Relaxed point defects in MgTi2O5 (Cmcm)

Each is one defect in a periodic cell, named by the atoms that it adds and removes. Nearby atoms may have rearranged, and its site needn't be the most stable one. Unless it was free, the lattice is the bulk crystal's, which may come from another functional.

Fe in place of one Mg atom (FeMg19O100Ti40, charge +1, atomic moments summing to 4.8 μB), relaxed in r2SCAN:
160
Lattice="-5.593 4.8624 10.0147 -7.4574 0 -10.0147 -3.7287 -9.7247 10.0147" pbc="T T T"
O -7.457 0.478 -6.171
Ti -7.456 -1.311 -5.681
O -9.316 -1.814 -5.639
O -7.458 -3.03 -4.392
O -9.318 1.82 -4.373
Ti -9.324 -3.568 -4.338
Ti -7.458 1.312 -4.31
O -9.318 -5.319 -3.877
O -3.727 -0.46 -3.872
O -7.456 -0.448 -3.895
O -9.319 -2.749 -2.502
O -5.594 -2.75 -2.505
Mg -7.455 -1.9 -2.509
O -11.188 2.113 -2.502
O -9.334 -5.323 -1.136
O -11.187 -0.457 -1.133
O -7.456 -0.455 -1.136
O -3.729 -0.46 -1.136
Ti -9.323 -3.556 -0.673
Ti -5.596 -3.568 -0.672
Ti -11.185 1.293 -0.67
Ti -7.456 1.291 -0.659
O -11.186 -3.046 -0.628
O -7.461 -3.046 -0.628
O -9.319 1.817 -0.622
O -5.589 1.818 -0.62
O -11.186 -6.696 0.645
Ti -9.309 -6.149 0.637
O -9.321 -1.822 0.623
O -5.592 -1.816 0.625
O -1.858 -1.813 0.631
O -11.191 3.049 0.633
O -7.471 -6.677 0.65
Ti -11.185 -1.295 0.675
Ti -7.455 -1.299 0.672
Ti -3.729 -1.298 0.672
Ti -13.049 3.552 0.673
Ti -9.32 3.566 0.675
O -9.317 -4.414 1.135
O -5.593 -4.404 1.134
O -11.187 0.458 1.134
O -7.456 0.455 1.135
O -3.726 0.455 1.131
O -11.186 -9.247 1.164
Fe -11.186 -7.841 2.504
Mg -7.456 -7.833 2.504
O -9.375 -7.036 2.504
Mg -13.049 -2.957 2.503
Mg -9.321 -2.957 2.504
Mg -5.595 -2.954 2.502
Mg -1.871 -2.958 2.502
O -11.185 -2.117 2.503
O -7.458 -2.112 2.503
O -3.73 -2.114 2.503
Mg -11.179 1.903 2.504
Mg -7.456 1.903 2.506
Mg -3.728 1.889 2.504
O -9.319 2.748 2.504
O -5.591 2.744 2.505
O -13.05 2.756 2.503
O -13.055 -4.415 3.871
O -9.32 -4.414 3.873
O -5.593 -4.404 3.87
O -11.187 0.458 3.875
O -7.456 0.458 3.876
O -3.728 0.456 3.877
Ti -5.589 -6.155 4.328
Ti -11.185 -1.295 4.333
Ti -7.455 -1.294 4.335
Ti -3.729 -1.297 4.335
Ti -9.32 3.566 4.335
O -11.187 -6.696 4.363
O -7.471 -6.677 4.356
Ti -13.061 -6.15 4.372
Ti -9.31 -6.149 4.372
O -13.05 -1.823 4.382
O -9.322 -1.821 4.383
O -5.592 -1.818 4.381
O -11.191 3.05 4.375
O -7.455 3.05 4.379
O -9.325 -7.904 5.64
O -5.596 -7.91 5.628
O -11.187 -3.046 5.635
O -7.461 -3.048 5.636
O -3.729 -3.046 5.633
O -9.321 1.818 5.632
O -5.587 1.821 5.63
Ti -7.458 -8.437 5.679
Ti -13.05 -3.558 5.677
Ti -9.324 -3.556 5.68
Ti -5.595 -3.569 5.676
Ti -11.184 1.293 5.68
Ti -7.455 1.294 5.68
Ti -3.732 1.289 5.681
O -13.037 -5.324 6.143
O -9.335 -5.323 6.144
O -5.601 -5.323 6.134
O -11.186 -0.458 6.14
O -7.455 -0.457 6.14
O -3.729 -0.459 6.143
O -11.185 -7.609 7.512
O -7.458 -7.614 7.511
O -3.731 -7.609 7.51
Mg -13.055 -6.771 7.522
Mg -9.317 -6.768 7.523
Mg -5.599 -6.769 7.499
O -13.051 -2.752 7.508
O -9.324 -2.751 7.51
O -5.593 -2.752 7.514
Mg -14.913 -1.906 7.501
Mg -11.188 -1.904 7.513
Mg -7.458 -1.906 7.511
Mg -3.728 -1.907 7.511
O -7.453 2.114 7.512
Mg -9.321 2.951 7.511
Mg -5.592 2.962 7.515
O -13.05 -5.321 8.882
O -9.314 -5.321 8.888
O -5.58 -5.323 8.878
O -11.195 -0.46 8.885
O -7.455 -0.457 8.88
O -5.592 4.415 8.902
Ti -7.459 -8.438 9.343
Ti -3.73 -8.413 9.318
Ti -13.05 -3.573 9.344
Ti -9.323 -3.567 9.347
Ti -5.593 -3.556 9.342
Ti -7.46 1.294 9.341
O -5.59 -7.905 9.382
O -14.918 -3.042 9.382
O -11.191 -3.046 9.392
O -7.456 -3.047 9.388
O -9.322 1.815 9.389
O -5.591 1.832 9.4
O -11.184 -6.676 10.646
O -9.323 -1.814 10.641
O -5.592 -1.823 10.638
O -7.444 -6.677 10.666
Ti -9.322 -6.154 10.694
Ti -5.604 -6.149 10.65
Ti -11.182 -1.291 10.691
Ti -7.455 -1.294 10.687
O -13.054 -4.405 11.148
O -5.596 -4.415 11.15
O -7.453 0.459 11.147
O -9.323 -4.403 11.152
O -5.539 -7.037 12.519
Mg -9.318 -2.954 12.517
O -11.186 -2.118 12.517
O -7.454 -2.113 12.517
O -13.053 -4.406 13.891
O -9.323 -4.406 13.885
O -7.455 0.459 13.887
Ti -9.323 -6.158 14.347
Ti -7.455 -1.294 14.345
O -7.444 -6.677 14.371
O -9.323 -1.814 14.392
O -7.457 -3.048 15.648
Ti -9.322 -3.57 15.68
O -9.313 -5.319 16.154

Fe in place of one Mg atom (FeMg9O50Ti20, charge +4, atomic moments summing to 2.1 μB), relaxed in HSE06:
80
Lattice="0 -9.7247 0 0 0 10.0147 -9.3217 -4.8624 0" pbc="T T T"
Ti -7.404 -10.969 0.6
O -7.463 -6.678 0.606
Ti -1.906 -6.108 0.599
O -1.857 -1.819 0.603
O -5.625 -11.523 0.743
Ti -3.719 -11.017 0.692
O -3.692 -6.658 0.741
Ti -9.317 -6.259 0.654
Ti -5.592 -6.158 0.694
O -9.32 -11.592 0.921
O -7.444 -9.264 1.117
O -3.701 -9.285 1.111
O -5.617 -4.424 1.111
O -1.877 -4.405 1.116
O -0.002 -9.188 1.236
O -7.512 -11.951 2.501
Mg -3.851 -7.915 2.502
Fe -0.011 -7.938 2.5
Mg -7.456 -7.844 2.503
O -1.813 -7.1 2.502
O -5.636 -6.971 2.503
Mg -5.453 -3.055 2.501
Mg -1.86 -2.983 2.502
O -3.677 -2.106 2.502
O 0 -2.072 2.502
O -0.002 -9.187 3.765
O -7.443 -9.265 3.89
O -3.701 -9.285 3.893
O -5.616 -4.424 3.891
O -1.878 -4.404 3.887
O -9.32 -11.591 4.08
O -5.623 -11.523 4.262
Ti -3.718 -11.018 4.312
O -3.694 -6.658 4.264
Ti -9.317 -6.259 4.348
Ti -5.593 -6.156 4.311
Ti -7.403 -10.972 4.402
O -7.463 -6.677 4.398
Ti -1.907 -6.108 4.403
O -1.856 -1.819 4.401
O -7.487 -12.731 5.599
O -5.568 -7.901 5.614
O -1.832 -7.869 5.602
O -9.32 -7.842 5.574
O -3.751 -3.042 5.61
Ti -3.713 -8.466 5.693
Ti -7.429 -8.389 5.677
Ti -0.001 -8.399 5.699
Ti -5.612 -3.605 5.693
Ti -1.896 -3.526 5.678
O -7.506 -10.167 6.121
O -3.744 -10.188 6.129
O -5.577 -5.325 6.13
O -1.811 -5.305 6.121
O 0.001 -0.409 6.059
O -9.319 -12.494 7.508
O -5.621 -12.511 7.508
Mg -7.45 -11.608 7.508
Mg -3.76 -11.628 7.509
O -7.465 -7.625 7.511
O -3.699 -7.646 7.509
Mg -5.562 -6.766 7.51
Mg -9.32 -6.709 7.509
Mg -1.87 -6.747 7.509
O -1.856 -2.763 7.509
O -7.504 -10.168 8.895
O -3.745 -10.188 8.889
O -5.575 -5.324 8.891
O -1.812 -5.305 8.896
O 0.001 -0.41 8.959
Ti -3.714 -8.467 9.326
Ti -7.429 -8.391 9.342
Ti -0.002 -8.399 9.317
Ti -5.612 -3.603 9.325
Ti -1.895 -3.526 9.34
O -7.487 -12.73 9.417
O -5.568 -7.901 9.407
O -1.833 -7.87 9.415
O -9.319 -7.843 9.445
O -3.751 -3.041 9.408

Fe in place of one Mg atom (FeMg9O50Ti20, charge +3, atomic moments summing to 2.9 μB), loosely relaxed in HSE06:
80
Lattice="0 -9.7247 0 0 0 10.0147 -9.3217 -4.8624 0" pbc="T T T"
Ti -7.399 -10.999 0.625
O -7.469 -6.677 0.625
Ti -1.915 -6.132 0.623
O -1.849 -1.819 0.625
O -5.61 -11.528 0.697
Ti -3.721 -11.02 0.691
O -3.708 -6.665 0.696
Ti -9.316 -6.202 0.68
Ti -5.588 -6.156 0.69
O 0 -6.711 0.864
O -7.436 -9.283 1.126
O -3.723 -9.284 1.109
O -5.594 -4.421 1.112
O -1.887 -4.42 1.13
O -9.319 -14.014 1.232
O -7.546 -12.062 2.503
Mg -3.757 -7.883 2.5
Mg -7.442 -7.837 2.5
Fe 0.001 -7.815 2.502
O -1.771 -7.201 2.501
O -5.608 -6.97 2.5
O -9.32 -6.922 2.501
Mg -5.56 -3.021 2.504
Mg -1.876 -2.974 2.503
O -3.71 -2.107 2.503
O -9.318 -14.014 3.772
O -7.436 -9.282 3.875
O -3.724 -9.282 3.891
O -5.595 -4.422 3.895
O -1.886 -4.421 3.877
O -9.32 -11.573 4.139
O -5.609 -11.526 4.309
Ti -3.722 -11.017 4.314
O -3.708 -6.667 4.306
Ti -9.318 -6.202 4.322
Ti -5.589 -6.159 4.312
Ti -7.398 -10.996 4.379
O -7.47 -6.678 4.377
Ti -1.915 -6.135 4.38
O -1.85 -1.816 4.379
O -7.478 -12.736 5.608
O -5.587 -7.909 5.619
O -1.842 -7.874 5.609
O -9.319 -7.839 5.563
O -3.732 -3.045 5.619
Ti -3.727 -8.46 5.687
Ti -7.445 -8.404 5.665
Ti -0.002 -8.389 5.69
Ti -5.599 -3.593 5.689
Ti -1.878 -3.536 5.667
O -7.519 -10.18 6.109
O -3.726 -10.185 6.131
O -5.591 -5.321 6.128
O -1.8 -5.314 6.107
O 0 -0.404 6.056
O -5.608 -12.496 7.51
Mg -7.446 -11.609 7.51
Mg -3.738 -11.63 7.511
O -7.481 -7.636 7.508
O -3.712 -7.634 7.508
O 0.001 -7.623 7.509
Mg -5.583 -6.77 7.507
Mg -9.321 -6.704 7.509
Mg -1.875 -6.746 7.508
O -1.839 -2.773 7.51
O -7.517 -10.178 8.911
O -3.727 -10.183 8.89
O -5.592 -5.323 8.887
O -1.799 -5.315 8.909
O 0 -0.404 8.962
Ti -3.727 -8.456 9.33
Ti 0 -8.389 9.329
Ti -5.599 -3.598 9.331
O -7.477 -12.738 9.41
Ti -7.446 -8.401 9.35
O -5.587 -7.907 9.397
O -1.84 -7.873 9.406
Ti -1.88 -3.538 9.351
O -3.733 -3.047 9.4
O -9.32 -7.84 9.455

Fe in place of one Mg atom (FeMg9O50Ti20, charge +2, atomic moments summing to 3.9 μB), loosely relaxed in HSE06:
80
Lattice="0 -9.7247 0 0 0 10.0147 -9.3217 -4.8624 0" pbc="T T T"
Ti -7.415 -10.994 0.59
O -7.467 -6.676 0.617
Ti -1.9 -6.128 0.587
O -1.851 -1.816 0.617
O -5.615 -11.536 0.693
Ti -3.718 -11.027 0.689
O -3.703 -6.673 0.692
O 0 -6.695 0.748
Ti -5.592 -6.162 0.687
Ti -9.316 -6.13 0.697
O -7.451 -9.285 1.12
O -3.717 -9.287 1.115
O -5.601 -4.424 1.118
O -1.871 -4.422 1.123
O -9.32 -14.075 1.173
Fe -9.32 -12.55 2.502
O -7.56 -12.009 2.503
Mg -3.742 -7.872 2.5
Mg -7.457 -7.837 2.5
O -1.757 -7.148 2.501
O -5.606 -6.979 2.5
O -9.32 -6.941 2.501
Mg -5.576 -3.01 2.504
Mg -1.86 -2.975 2.502
O -3.712 -2.117 2.503
O -9.32 -14.075 3.831
O -7.451 -9.283 3.88
O -3.718 -9.286 3.885
O -5.602 -4.426 3.889
O -1.871 -4.422 3.882
O -9.32 -11.557 4.258
O -5.615 -11.534 4.312
Ti -3.72 -11.024 4.316
O -3.702 -6.674 4.31
Ti -5.593 -6.166 4.315
Ti -9.318 -6.131 4.306
Ti -7.414 -10.99 4.416
O -7.468 -6.677 4.384
Ti -1.898 -6.129 4.416
O -1.853 -1.815 4.386
O -7.464 -12.754 5.63
O -9.319 -7.877 5.609
O -5.586 -7.903 5.61
O -1.855 -7.893 5.631
O -3.732 -3.038 5.609
Ti -3.731 -8.457 5.683
Ti -7.459 -8.391 5.666
Ti -0.002 -8.427 5.69
Ti -5.595 -3.591 5.685
Ti -1.865 -3.524 5.668
O -7.479 -10.172 6.128
O -3.744 -10.185 6.128
O -5.572 -5.321 6.125
O -1.837 -5.308 6.126
O 0 -0.432 6.104
O -9.321 -12.481 7.509
O -5.595 -12.499 7.511
Mg -7.449 -11.629 7.511
Mg -3.743 -11.626 7.51
O -7.457 -7.627 7.507
O -3.725 -7.636 7.508
Mg -5.578 -6.766 7.507
Mg -1.871 -6.767 7.508
O -1.864 -2.765 7.51
Mg 0.001 -1.878 7.508
O -7.479 -10.17 8.894
O -3.745 -10.184 8.892
O -5.574 -5.323 8.889
O -1.837 -5.308 8.891
O 0 -0.433 8.912
Ti -3.73 -8.454 9.334
Ti -7.46 -8.387 9.349
Ti -0.001 -8.429 9.328
Ti -5.596 -3.596 9.335
O -7.463 -12.756 9.389
O -5.586 -7.901 9.406
O -1.853 -7.892 9.386
Ti -1.868 -3.525 9.35
O -3.734 -3.04 9.41
O 0.001 -3.014 9.408

Fe in place of one Mg atom (FeMg9O50Ti20, charge +1, atomic moments summing to 4.8 μB), loosely relaxed in HSE06:
80
Lattice="0 -9.7247 0 0 0 10.0147 -9.3217 -4.8624 0" pbc="T T T"
O -9.32 -11.563 0.638
O -5.604 -11.536 0.648
Ti -7.439 -11.007 0.638
O -7.46 -6.678 0.623
O -3.714 -6.674 0.649
Ti -1.872 -6.144 0.637
O -1.859 -1.817 0.622
Ti -3.726 -11.019 0.679
Ti -9.316 -6.17 0.672
Ti -5.585 -6.157 0.68
O -7.455 -9.279 1.122
O -3.718 -9.279 1.121
O -5.601 -4.417 1.122
O -1.864 -4.418 1.122
O 0.001 -9.254 1.154
Fe -9.32 -12.7 2.501
O -7.513 -11.892 2.501
Mg -7.451 -7.832 2.502
Mg -3.723 -7.837 2.501
O -9.32 -6.954 2.502
O -5.594 -6.97 2.502
O -1.804 -7.03 2.501
Mg -5.594 -2.975 2.502
Mg -1.866 -2.971 2.502
O -3.723 -2.107 2.502
O 0.001 -9.254 3.849
O -7.456 -9.279 3.882
O -3.718 -9.279 3.882
O -5.602 -4.416 3.882
O -1.865 -4.418 3.882
Ti -3.726 -11.019 4.324
Ti -9.317 -6.17 4.332
Ti -5.586 -6.157 4.324
O -9.32 -11.563 4.364
O -5.604 -11.536 4.356
Ti -7.44 -11.007 4.366
O -7.46 -6.678 4.381
O -3.714 -6.674 4.354
Ti -1.872 -6.144 4.366
O -1.859 -1.816 4.382
O -7.458 -12.766 5.634
O -9.321 -7.885 5.612
O -5.592 -7.905 5.62
O -1.862 -7.904 5.634
O -3.728 -3.043 5.619
Ti -7.457 -8.417 5.675
Ti -3.733 -8.441 5.68
Ti -0.002 -8.412 5.695
Ti -5.593 -3.578 5.681
Ti -1.868 -3.554 5.675
O -7.472 -10.17 6.129
O -3.737 -10.177 6.128
O -9.321 -5.297 6.111
O -5.581 -5.314 6.127
O -1.845 -5.308 6.129
O -9.32 -12.476 7.509
O -5.59 -12.488 7.509
Mg -7.445 -11.62 7.509
Mg -3.733 -11.623 7.509
O -7.46 -7.621 7.509
O -3.73 -7.626 7.509
Mg -5.588 -6.761 7.509
Mg -1.876 -6.759 7.509
O -1.86 -2.759 7.509
Mg 0.001 -1.88 7.509
O -7.472 -10.17 8.889
O -3.737 -10.177 8.891
O -5.582 -5.314 8.891
O -1.846 -5.308 8.888
O 0.001 -0.434 8.908
Ti -7.458 -8.418 9.343
Ti -3.734 -8.44 9.337
Ti -0.002 -8.411 9.322
Ti -5.593 -3.578 9.337
Ti -1.869 -3.555 9.343
O -7.457 -12.766 9.384
O -9.321 -7.885 9.406
O -5.592 -7.905 9.398
O -1.862 -7.904 9.383
O -3.727 -3.043 9.398

Fe in place of one Mg atom (FeMg9O50Ti20, atomic moments summing to 3.9 μB), loosely relaxed in HSE06:
80
Lattice="0 -9.7247 0 0 0 10.0147 -9.3217 -4.8624 0" pbc="T T T"
O -9.32 -11.521 0.575
O -5.587 -11.543 0.613
O -7.454 -6.682 0.621
O -3.732 -6.681 0.612
O -1.865 -1.819 0.624
Ti -7.451 -11.02 0.664
Ti -3.722 -11.016 0.668
Ti -9.317 -6.171 0.664
Ti -5.589 -6.154 0.669
Ti -1.86 -6.159 0.666
O -9.319 -14.154 1.114
O -7.459 -9.276 1.117
O -3.729 -9.274 1.123
O -5.591 -4.413 1.123
O -1.859 -4.414 1.117
Fe -9.32 -12.711 2.507
O -7.433 -11.778 2.501
Mg -7.45 -7.83 2.501
Mg -3.731 -7.824 2.502
O -9.318 -6.971 2.505
O -5.59 -6.966 2.502
O -1.885 -6.916 2.5
Mg -5.587 -2.961 2.501
Mg -1.866 -2.967 2.5
O -3.728 -2.105 2.503
O -9.32 -14.156 3.893
O -7.456 -9.275 3.885
O -3.728 -9.275 3.881
O -5.594 -4.412 3.88
O -1.862 -4.413 3.884
Ti -7.453 -11.018 4.34
Ti -3.724 -11.017 4.333
Ti -9.317 -6.178 4.337
Ti -5.588 -6.154 4.335
Ti -1.859 -6.155 4.341
O -9.32 -11.519 4.422
O -5.589 -11.544 4.39
O -7.452 -6.683 4.384
O -3.73 -6.681 4.39
O -1.866 -1.82 4.383
O -7.457 -12.771 5.63
O -9.32 -7.908 5.621
O -5.59 -7.909 5.631
O -1.862 -7.909 5.63
O -3.728 -3.046 5.629
Ti -7.456 -8.431 5.679
Ti -3.731 -8.432 5.679
Ti -0.002 -8.438 5.687
Ti -5.595 -3.569 5.679
Ti -1.87 -3.568 5.678
O -7.447 -10.17 6.135
O -3.725 -10.173 6.131
O -9.321 -5.314 6.135
O -5.591 -5.31 6.13
O -1.873 -5.308 6.135
O -5.591 -12.482 7.509
Mg -7.452 -11.623 7.508
Mg -3.725 -11.624 7.509
O -7.46 -7.618 7.508
O -3.728 -7.62 7.51
O 0 -7.62 7.511
Mg -5.595 -6.761 7.509
Mg -1.869 -6.761 7.509
O -1.86 -2.757 7.507
Mg 0 -1.902 7.51
O -7.443 -10.17 8.882
O -3.722 -10.173 8.888
O -5.594 -5.31 8.887
O -1.876 -5.308 8.882
O 0 -0.451 8.887
Ti -7.457 -8.432 9.338
Ti -3.732 -8.431 9.339
Ti -0.002 -8.433 9.333
Ti -5.595 -3.569 9.339
Ti -1.87 -3.571 9.339
O -7.456 -12.77 9.388
O -9.321 -7.909 9.391
O -5.591 -7.908 9.387
O -1.862 -7.908 9.391
O -3.727 -3.045 9.387

Fe in place of one Mg atom (FeMg9O50Ti20, charge -2), loosely relaxed in HSE06:
80
Lattice="0 -9.7247 0 0 0 10.0147 -9.3217 -4.8624 0" pbc="T T T"
O -9.319 -11.573 0.547
O -5.586 -11.555 0.627
O -7.444 -6.663 0.614
O -3.733 -6.69 0.629
O -1.876 -1.802 0.614
Ti -7.5 -11.002 0.742
Ti -3.739 -11.024 0.659
Ti -5.574 -6.161 0.659
Ti -9.317 -6.143 0.674
Ti -1.815 -6.14 0.743
O -9.32 -14.17 1.088
O -3.762 -9.281 1.125
O -7.408 -9.231 1.122
O -5.559 -4.418 1.125
O -1.911 -4.369 1.122
O -7.399 -11.857 2.504
Fe -9.319 -11.726 2.504
Mg -7.458 -7.801 2.504
Mg -3.755 -7.844 2.504
O -9.32 -6.993 2.504
O -5.598 -6.963 2.504
O -1.917 -6.996 2.505
Mg -5.563 -2.981 2.504
Mg -1.859 -2.939 2.505
O -3.72 -2.1 2.504
O -3.762 -9.281 3.884
O -0.002 -9.307 3.92
O -7.407 -9.231 3.887
O -5.56 -4.418 3.884
O -1.912 -4.37 3.887
Ti -7.501 -11.002 4.265
Ti -5.575 -6.161 4.35
Ti -9.318 -6.142 4.334
Ti -1.816 -6.14 4.267
O -5.586 -11.555 4.381
Ti -3.74 -11.024 4.35
O -7.444 -6.663 4.394
O -3.733 -6.69 4.379
O -1.876 -1.802 4.394
O -9.32 -11.573 4.462
O -7.456 -12.793 5.633
O -5.582 -7.894 5.648
O -1.867 -7.928 5.629
O 0.001 -3.086 5.646
Ti -0.004 -8.475 5.662
Ti -7.457 -8.445 5.679
Ti -3.719 -8.416 5.674
Ti -5.61 -3.552 5.673
Ti -1.87 -3.582 5.678
O -3.738 -3.033 5.651
O -7.465 -10.171 6.131
O -3.726 -10.161 6.141
O -5.592 -5.299 6.139
O -1.857 -5.309 6.132
O -9.319 -5.346 6.159
O -5.602 -12.464 7.512
Mg -7.478 -11.627 7.511
Mg -3.73 -11.622 7.512
O -7.446 -7.61 7.512
O -3.72 -7.603 7.511
O -0.002 -7.629 7.511
Mg -5.592 -6.757 7.512
Mg -1.846 -6.763 7.512
O -1.873 -2.748 7.512
Mg 0 -1.938 7.511
O -7.465 -10.172 8.891
O -3.726 -10.161 8.882
O -5.592 -5.299 8.884
O -1.857 -5.309 8.892
O 0 -0.484 8.865
Ti -7.457 -8.445 9.344
Ti -3.719 -8.416 9.349
Ti -5.61 -3.552 9.35
Ti -1.87 -3.582 9.345
O -7.456 -12.793 9.39
Ti -0.004 -8.475 9.361
O -5.582 -7.895 9.375
O -1.867 -7.928 9.394
O 0.001 -3.086 9.378
O -3.738 -3.033 9.372

Fe in place of one Mg atom (FeMg9O50Ti20, charge -1, atomic moments summing to 3 μB), loosely relaxed in HSE06:
80
Lattice="0 -9.7247 0 0 0 10.0147 -9.3217 -4.8624 0" pbc="T T T"
O -5.572 -11.537 0.626
O -7.444 -6.7 0.648
O -3.746 -6.675 0.636
O 0.001 -6.645 0.602
Ti -9.316 -6.159 0.639
O -1.872 -1.836 0.64
Ti -7.442 -11.027 0.656
Ti -3.708 -11.011 0.654
Ti -1.866 -6.161 0.656
Ti -5.603 -6.148 0.652
O -7.436 -9.282 1.122
O -3.721 -9.274 1.13
O -5.598 -4.412 1.128
O -1.877 -4.419 1.123
O -0.002 -9.328 1.171
Fe -9.317 -12.71 2.492
O -7.422 -11.79 2.502
Mg -7.459 -7.827 2.502
Mg -3.743 -7.82 2.503
O -5.594 -6.97 2.519
O -1.893 -6.925 2.504
Mg -5.572 -2.961 2.503
Mg -1.859 -2.967 2.503
O -3.724 -2.109 2.516
O 0.001 -2.142 2.537
O -9.316 -14.153 3.882
O -7.464 -9.278 3.878
O -3.734 -9.278 3.872
O -5.584 -4.415 3.874
O -1.86 -4.415 3.879
Ti -7.451 -11.019 4.333
Ti -3.721 -11.014 4.329
Ti -9.317 -6.167 4.322
Ti -5.591 -6.156 4.328
Ti -1.859 -6.158 4.332
O -9.319 -11.523 4.412
O -5.587 -11.54 4.397
O -7.453 -6.675 4.398
O -3.73 -6.678 4.399
O -1.868 -1.812 4.398
O -7.445 -12.783 5.609
O -5.602 -7.911 5.614
O -1.872 -7.923 5.606
O -3.72 -3.05 5.62
O -0.001 -3.048 5.626
Ti -7.458 -8.429 5.68
Ti -3.732 -8.424 5.688
Ti -0.002 -8.425 5.717
Ti -5.594 -3.566 5.682
Ti -1.87 -3.568 5.679
O -7.438 -10.172 6.132
O -3.726 -10.17 6.133
O -5.595 -5.309 6.133
O -1.877 -5.31 6.133
O -0.002 -0.446 6.143
O -9.32 -12.431 7.443
O -5.575 -12.474 7.487
Mg -7.447 -11.624 7.505
Mg -3.721 -11.617 7.509
O -7.461 -7.625 7.501
O -3.747 -7.611 7.478
Mg -5.602 -6.758 7.509
Mg -1.874 -6.763 7.505
O -1.863 -2.761 7.506
Mg 0 -1.906 7.511
O -7.432 -10.17 8.88
O -3.703 -10.173 8.893
O -9.316 -5.379 8.909
O -5.614 -5.309 8.89
O -1.888 -5.307 8.88
Ti -0.005 -8.436 9.341
Ti -5.61 -3.551 9.349
Ti -1.874 -3.571 9.348
O -7.401 -12.733 9.377
Ti -7.451 -8.434 9.351
Ti -3.715 -8.415 9.354
O -9.319 -7.952 9.391
O -5.601 -7.894 9.372
O -1.922 -7.871 9.364
O -3.72 -3.039 9.383
